Relaxed structures: amorphous Co65Fe21B14

A learned potential made each cell by melting and quenching, and DFT then relaxed it at 0 K.

A cell of the glass, with its volume free (B14Co64Fe21), relaxed in r2SCAN:
99
Lattice="10.0846 0 0 0 10.0846 0 0 0 10.0846" pbc="T T T"
Co 3.021 8.823 0.048
Co 8.092 4.579 0.053
B 9.35 6.483 0.145
Fe 4.247 1.272 0.154
Co 0.326 2.146 0.418
Co 0.484 4.534 0.428
Co 7.8 8.052 0.429
Co 8.033 2.107 0.542
Co 4.643 4.2 0.48
Co 6.155 6.205 0.483
Fe 2.494 2.963 0.781
Fe 0.368 8.522 0.802
Co 2.701 5.469 1.062
Co 4.326 7.283 1.412
Co 5.02 9.537 1.428
Fe 2.088 0.41 1.53
B 2.21 7.552 1.567
Co 5.878 1.854 1.655
Co 8.074 6.119 1.83
Co 7.338 10.02 1.805
Fe 9.563 0.644 1.993
Co 6.764 3.955 1.951
Co 0.478 6.4 1.956
Co 9.124 3.55 2.207
Co 3.71 1.682 2.575
Co 6.491 7.968 2.569
Co 8.971 8.298 2.574
Co 3.901 4.066 2.695
Fe 1.394 4.313 2.716
Co 5.569 5.718 2.728
Co 3.242 8.937 2.961
Co 1.168 2.031 3.064
B 1.302 7.832 3.123
Co 7.663 1.871 3.16
Fe 3.007 6.296 3.318
Fe 5.339 0.253 3.682
Co 9.177 5.405 3.667
Co 0.81 9.724 3.655
Fe 5.364 2.777 4.113
Co 4.785 7.514 4.224
B 7.882 8.26 4.191
Co 7.212 6.413 4.341
Co 8.632 0.013 4.412
Fe 2.846 0.835 4.573
Co 0.172 3.642 4.647
Co 7.531 3.877 4.576
Co 1.159 5.911 4.614
Co 9.747 7.634 4.669
Fe 2.784 3.588 4.818
B 8.791 2.121 4.912
Co 5 5.06 4.885
Co 2.042 8.34 5.073
Co 6.406 8.942 5.146
Co 0.625 1.386 5.348
Co 6.806 1.336 5.447
Co 3.22 6.506 5.825
Co 4.145 9.165 5.767
Co 9.169 5.59 6.108
Co 4.456 1.432 6.244
B 8.816 1.026 6.339
B 7.881 2.787 6.3
Fe 0.039 9.313 6.309
Co 6.744 5.542 6.405
Fe 8.066 7.856 6.449
Co 1.437 4.686 6.575
Fe 5.924 3.256 6.725
Co 2.221 0.124 6.798
Fe 9.77 3.103 6.91
Co 0.908 7.101 6.865
Co 2.24 2.465 6.958
Fe 3.934 4.653 7.01
Fe 5.376 7.279 6.979
Co 6.329 9.749 7.298
B 8.496 9.794 7.615
Fe 3.078 8.024 7.743
B 2.402 6.021 7.778
Co 7.867 4.124 7.857
Fe 0.154 1.11 8.017
Co 7.758 1.645 8.03
B 5.649 1.467 8.053
Co 4.185 10.055 8.206
Fe 9.965 5.259 8.382
Co 4.084 2.783 8.456
Co 9.379 7.834 8.543
Co 5.721 5.026 8.57
Co 7.546 6.476 8.578
B 7.456 8.698 8.591
Co 1.159 9.092 8.574
B 0.917 3.112 8.711
Co 2.436 4.415 8.957
Co 2.224 1.228 9.117
B 9.237 3.103 9.082
Co 3.93 6.331 9.242
Co 5.44 8.222 9.299
Co 6.241 2.904 9.462
Fe 1.465 6.809 9.561
Co 8.831 0.026 9.694
Co 6.438 0.326 9.698
B 0.696 0.261 10.074

A cell of the glass, with its volume free (B14Co66Fe21), relaxed in r2SCAN:
101
Lattice="10.1673 0 0 0 10.1673 0 0 0 10.1673" pbc="T T T"
Fe 4.164 1.837 0.096
Co 2.012 8.257 0.19
Fe 3.946 4.732 0.385
Fe 2.078 0.727 0.66
Fe 8.151 7.03 0.839
Co 4.193 9.634 0.836
Co 0.018 4.008 0.899
Co 5.914 5.823 0.922
Co 2.343 3.081 1.087
Fe 10.118 1.783 1.175
Co 7.978 4.699 1.196
B 0.235 7.358 1.222
Co 6.188 8.444 1.245
Fe 1.831 5.72 1.28
Co 7.793 2.33 1.511
Co 8.027 9.99 1.505
Fe 3.841 7.201 1.604
Co 0.434 9.627 1.679
Fe 5.304 3.06 1.856
B 2.599 9.278 2.04
Co 5.786 0.692 2.138
Co 9.915 5.848 2.55
Co 3.504 1.117 2.689
Co 4.008 4.973 2.731
Co 1.549 7.624 2.652
Co 9.025 8.231 2.73
Co 1.279 1.605 3.034
Fe 6.122 6.899 3.037
Fe 9.211 3.516 3.133
Co 1.494 4.063 3.065
Co 4.449 8.935 3.148
Co 6.677 4.383 3.202
Fe 9.177 0.814 3.355
Co 7.034 9.576 3.664
Fe 6.999 2.034 3.786
B 1.67 6 3.781
Co 1.57 9.5 3.901
Co 3.499 7.001 4.097
Co 8.205 5.901 4.195
B 7.72 7.842 4.248
Co 4.52 2.949 4.252
B 2.428 2.966 4.415
Co 5.078 0.512 4.481
Co 5.19 5.495 4.727
Co 0.009 7.23 4.679
B 0.422 0.594 5
Co 0.396 2.592 4.957
Co 2.89 4.854 5.039
Co 9.14 9.323 5.045
Co 2.586 1.069 5.087
Fe 0.311 4.879 5.052
Co 5.672 7.978 5.147
B 6.234 3.835 5.172
Co 8.226 3.77 5.299
Co 3.39 8.892 5.404
Fe 8.623 1.327 5.856
Co 6.253 2.012 5.984
Co 7.91 7.652 6.136
Fe 1.795 6.722 6.206
Co 1.158 9.166 6.267
Co 6.682 5.696 6.446
Co 6.739 9.836 6.442
Co 2.307 3.065 6.55
Co 4.266 0.711 6.596
Fe 4.713 3.949 6.643
Co 4.18 6.676 6.645
B 9.815 7.825 6.597
B 4.852 8.897 6.803
Co 0.85 1.204 6.883
Co 9.252 5.734 6.852
Fe 9.658 3.343 7.2
B 3.019 5.071 7.155
Co 7.125 3.682 7.418
Co 9.095 9.568 7.565
Co 6.148 7.716 7.69
Co 1.129 4.885 7.833
Fe 2.936 8.547 7.791
Co 7.44 1.347 8.018
B 9.506 1.426 8.055
Co 5.186 2.143 8.124
Co 0.748 7.604 8.216
Co 2.845 1.28 8.279
Co 8.439 7.353 8.431
Co 5.234 5.469 8.535
Co 5.049 9.908 8.622
Co 3.229 3.649 8.678
Co 1.001 10.042 8.857
Fe 7.634 5.348 9.032
Co 2.717 6.232 8.955
Co 0.903 2.531 9.112
Co 7.244 9.143 9.329
Co 8.605 3.042 9.436
B 3.123 9.793 9.38
Co 4.517 7.657 9.538
B 6.512 7.143 9.616
Fe 10.16 5.941 9.727
Co 8.958 0.656 9.762
Fe 6.148 3.513 9.766
B 1.683 4.437 9.794
Co 9.621 8.589 10.005
Co 6.449 1.101 10.125

A cell of the glass, with its volume free (B14Co64Fe21), relaxed in r2SCAN:
99
Lattice="10.0776 0 0 0 10.0776 0 0 0 10.0776" pbc="T T T"
Co 8.801 1.059 0.06
Co 6.765 4.794 0.195
Co 4.266 6.032 0.224
Co 1.557 5.384 0.414
Co 4.929 2.087 0.537
Co 2.352 7.732 0.636
Fe 2.508 1.343 1.008
Co 2.9 3.684 1.005
B 9.26 2.745 1.092
Fe 9.418 4.87 1.096
Co 6.29 8.624 1.065
Co 8.151 6.843 1.342
Co 7.226 2.421 1.404
B 4.284 7.746 1.406
Co 4.134 9.803 1.36
B 7.491 0.21 1.511
Co 5.153 4.141 1.612
Fe 9.172 8.996 1.587
B 0.873 3.21 1.718
Co 0.304 1.158 1.899
Fe 5.898 6.461 1.946
Fe 0.626 6.982 2.137
Co 1.75 9.441 2.121
Co 3.478 6.056 2.438
Co 7.356 4.578 2.549
Co 5.902 0.522 2.801
Co 1.376 4.834 2.843
Fe 4.387 2.259 2.853
B 3.448 4.142 2.914
Co 9.343 3.131 3.076
Co 8.449 0.934 3.226
Co 2.101 2.602 3.244
Co 4.919 8.314 3.201
B 8.955 7.428 3.264
Fe 7.45 8.894 3.443
Co 2.512 7.777 3.635
Fe 9.182 5.419 3.677
Co 0.155 8.921 3.714
Fe 3.299 0.226 3.815
Co 6.768 2.67 3.837
Co 5.274 4.708 3.842
Co 7.084 6.625 3.941
Fe 0.793 1.069 4.298
Fe 0.896 6.488 4.75
Co 3.059 4.745 4.796
Co 0.642 3.783 4.886
Co 4.806 6.762 4.953
Co 7.087 0.774 5.212
Co 4.793 1.816 5.151
Co 7.311 4.584 5.153
B 3.581 8.598 5.169
Co 5.457 9.378 5.155
Fe 8.885 2.377 5.402
Co 8.91 7.591 5.435
Co 9.071 9.891 5.475
Co 1.484 8.857 5.681
Fe 2.496 2.615 5.965
Co 5.135 4.483 6.175
Fe 2.89 6.886 6.2
Co 9.226 5.129 6.283
Co 6.72 6.719 6.292
Co 3.327 0.293 6.419
Co 6.588 2.728 6.438
Co 0.826 0.885 6.597
Co 1.496 4.947 6.639
Co 7.335 8.912 7.036
B 3.419 4.696 7.097
Co 0.635 7.062 7.134
Co 5.81 0.622 7.238
Fe 4.735 8.428 7.151
B 8.317 3.412 7.253
Co 0.219 2.97 7.444
Co 4.259 2.449 7.525
Co 8.319 1.216 7.648
Co 4.836 6.187 7.747
Fe 9.777 9.18 7.705
Co 7.103 4.921 7.825
Co 8.532 6.978 7.842
Co 2.237 8.79 8.115
Co 2.102 1.233 8.516
Co 2.281 3.808 8.521
B 0.076 1.184 8.625
Fe 0.065 5.077 8.598
Fe 2.525 6.322 8.567
Fe 6.532 2.617 8.757
B 6.054 9.057 8.783
Co 4.256 0.403 8.921
Fe 4.649 4.196 9.028
Co 6.528 6.984 9.215
Co 8.576 3.422 9.335
B 3.381 2.414 9.428
B 8.338 5.784 9.486
Co 4.34 8.167 9.462
Co 8.137 8.89 9.474
Fe 0.082 7.326 9.668
Co 6.495 0.59 9.87
Co 0.741 2.718 9.885
B 2.684 9.61 9.928
Co 0.674 9.699 9.951

A cell of the glass, with its volume free (B14Co66Fe21), relaxed in r2SCAN:
101
Lattice="10.1661 0 0 0 10.1661 0 0 0 10.1661" pbc="T T T"
Co 4.482 5.492 0.141
Co 9.201 6.641 0.083
B 0.82 3.036 0.236
Co 5.547 3.388 0.241
Co 9.751 1.342 0.319
Co 6.84 9.813 0.273
Co 7.048 5.438 0.449
B 2.441 5.813 0.448
Co 5.517 7.629 0.441
Co 7.407 1.879 0.66
Co 2.844 3.733 0.776
Co 1.03 9.58 0.796
Co 4.421 9.7 0.774
Co 9.014 3.77 0.906
B 9.671 8.241 1.28
Co 2.729 1.028 1.447
Co 1.201 7.149 1.417
Co 5.084 1.633 1.612
Fe 7.59 7.808 1.554
B 5.675 6.225 1.818
Co 8.777 10.065 1.904
B 8.886 2.081 2.042
Co 0.794 2.484 2.108
Fe 3.463 6.424 2.181
Co 4.868 4.347 2.278
Co 1.35 4.87 2.45
Fe 2.743 8.742 2.432
Fe 6.994 3.256 2.479
Co 6.573 0.084 2.644
Fe 9.462 6.437 2.831
Co 5.386 8.115 2.857
Co 3.103 2.806 2.955
Co 7.171 5.621 3.118
Fe 9.327 3.999 3.249
Fe 0.172 8.912 3.266
Co 1.551 0.666 3.388
B 5.021 6.103 3.48
Fe 4.161 0.129 3.599
Fe 1.571 6.935 3.841
Co 9.348 1.522 3.864
Co 5.179 2.359 3.857
Co 7.836 7.894 3.895
Fe 3.066 5.01 4.298
Co 1.273 3.016 4.384
Co 6.974 1.256 4.614
Co 5.514 4.512 4.568
Fe 3.825 7.558 4.701
Co 7.602 3.536 4.813
Co 2.103 9.071 5.026
Fe 5.944 9.154 4.976
Co 8.456 9.737 4.958
Co 2.958 1.505 5.1
Fe 0.369 5.133 5.126
Co 6.084 6.754 5.075
B 9.563 3.085 5.176
Co 9.917 7.818 5.386
B 5.119 1.13 5.511
Co 8.307 5.989 5.45
Fe 0.546 0.591 5.635
Co 4.364 3.178 5.982
Co 8.669 1.673 6.346
Co 1.736 6.685 6.327
Co 4.17 5.795 6.403
Fe 3.97 9.731 6.408
Co 2.413 4.22 6.515
B 5.113 7.803 6.558
Co 0.642 2.818 6.707
Co 6.307 4.853 6.726
Co 7.228 8.005 6.796
Co 6.547 0.256 6.851
Co 6.555 2.584 6.908
Co 8.658 4.03 6.856
B 4.754 1.545 7.218
Co 9.025 9.6 7.163
Co 1.198 9.029 7.252
Co 2.627 1.434 7.391
Co 3.317 7.802 7.597
Co 9.499 7.382 7.653
Fe 0.337 5.235 7.757
Co 7.822 5.854 8.072
Co 0.441 0.879 8.255
Fe 4.526 3.838 8.288
B 4.168 0.41 8.387
Co 5.394 6.427 8.372
B 7.343 9.518 8.432
Fe 5.285 8.88 8.513
Co 2.792 5.619 8.562
Co 8.188 1.188 8.655
Fe 1.951 3.309 8.659
Co 9.691 3.06 8.79
Co 7.259 3.52 8.902
Co 5.849 1.336 9.037
Fe 1.136 7.429 9.14
Co 2.533 9.81 9.137
Co 7.338 7.699 9.233
B 8.84 4.82 9.374
Co 9.192 9.173 9.617
Co 3.645 1.887 9.656
B 1.586 1.413 9.935
Co 0.74 5.023 10.084
Fe 3.297 7.726 10.068
